Relaxed point defects in AlN (P63mc)

Each is one defect in a periodic cell, named by the atoms that it adds and removes. Nearby atoms may have rearranged, and its site needn't be the most stable one. Unless it was free, the lattice is the bulk crystal's, which may come from another functional.

One N vacancy (Al48N47, net moment 1 μB), relaxed in PBEsol:
95
Lattice="0 0 9.9669 9.3415 5.3933 0 -9.3415 5.3933 0" pbc="T T T"
Al -4.672 4.495 0.002
Al 4.672 4.495 0.002
Al -3.114 7.191 0.004
Al 0 7.189 0.002
Al 3.114 7.191 0.004
N -3.075 1.797 1.905
N 3.075 1.797 1.905
N -7.803 4.528 1.905
N -4.67 4.494 1.905
N -1.537 4.462 1.905
N 1.537 4.462 1.905
N 4.67 4.494 1.905
N 7.803 4.528 1.905
N -3.114 7.191 1.907
N 0 7.192 1.905
N 3.114 7.191 1.907
Al -1.499 0.932 2.526
Al 1.499 0.932 2.526
Al 0 3.529 2.526
Al -6.236 3.606 2.491
Al -3.11 3.594 2.495
Al 3.11 3.594 2.495
Al 6.236 3.606 2.491
Al -4.684 6.294 2.491
Al -1.552 6.28 2.491
Al 1.552 6.28 2.491
Al 4.684 6.294 2.491
Al 0 8.993 2.495
N -3.118 3.598 4.395
N 0 3.622 4.43
N 3.118 3.598 4.395
N -7.762 6.279 4.43
N -4.668 6.293 4.392
N -1.559 6.294 4.392
N 1.559 6.294 4.392
N 4.668 6.293 4.392
N 7.762 6.279 4.43
N -3.115 8.986 4.392
N 0 8.984 4.395
N 3.115 8.986 4.392
Al 0 1.798 4.944
Al -4.676 4.497 4.985
Al -1.567 4.504 4.99
Al 1.567 4.504 4.99
Al 4.676 4.497 4.985
Al -6.215 7.195 4.99
Al -3.114 7.191 4.983
Al 0 7.185 4.985
Al 3.114 7.191 4.983
Al 6.215 7.195 4.99
Al -1.56 9.874 4.99
Al 1.56 9.874 4.99
N -3.124 1.806 6.886
N 0 1.798 6.863
N 3.124 1.806 6.886
N -4.677 4.498 6.89
N -1.569 4.499 6.886
N 1.569 4.499 6.886
N 4.677 4.498 6.89
N -3.114 7.191 6.89
N 0 7.184 6.89
N 3.114 7.191 6.89
N -1.555 9.875 6.886
N 1.555 9.875 6.886
Al 0 3.6 7.435
Al -7.781 6.29 7.435
Al 7.781 6.29 7.435
Al -3.12 3.599 7.478
Al 3.12 3.599 7.478
Al -4.671 6.295 7.482
Al -1.559 6.29 7.482
Al 1.559 6.29 7.482
Al 4.671 6.295 7.482
Al -3.111 8.988 7.482
Al 0 8.982 7.478
Al 3.111 8.988 7.482
N 0 3.61 9.332
N -7.772 6.285 9.332
N 7.772 6.285 9.332
N -3.116 3.597 9.381
N 3.116 3.597 9.381
N -4.674 6.296 9.388
N -1.558 6.288 9.388
N 1.558 6.288 9.388
N 4.674 6.296 9.388
N -3.109 8.99 9.388
N 0 8.986 9.381
N 3.109 8.99 9.388
Al 0 1.798 9.884
Al -3.099 1.798 9.962
Al 3.099 1.798 9.962
Al -7.792 4.507 9.962
Al -1.55 4.482 9.962
Al 1.55 4.482 9.962
Al 7.792 4.507 9.962
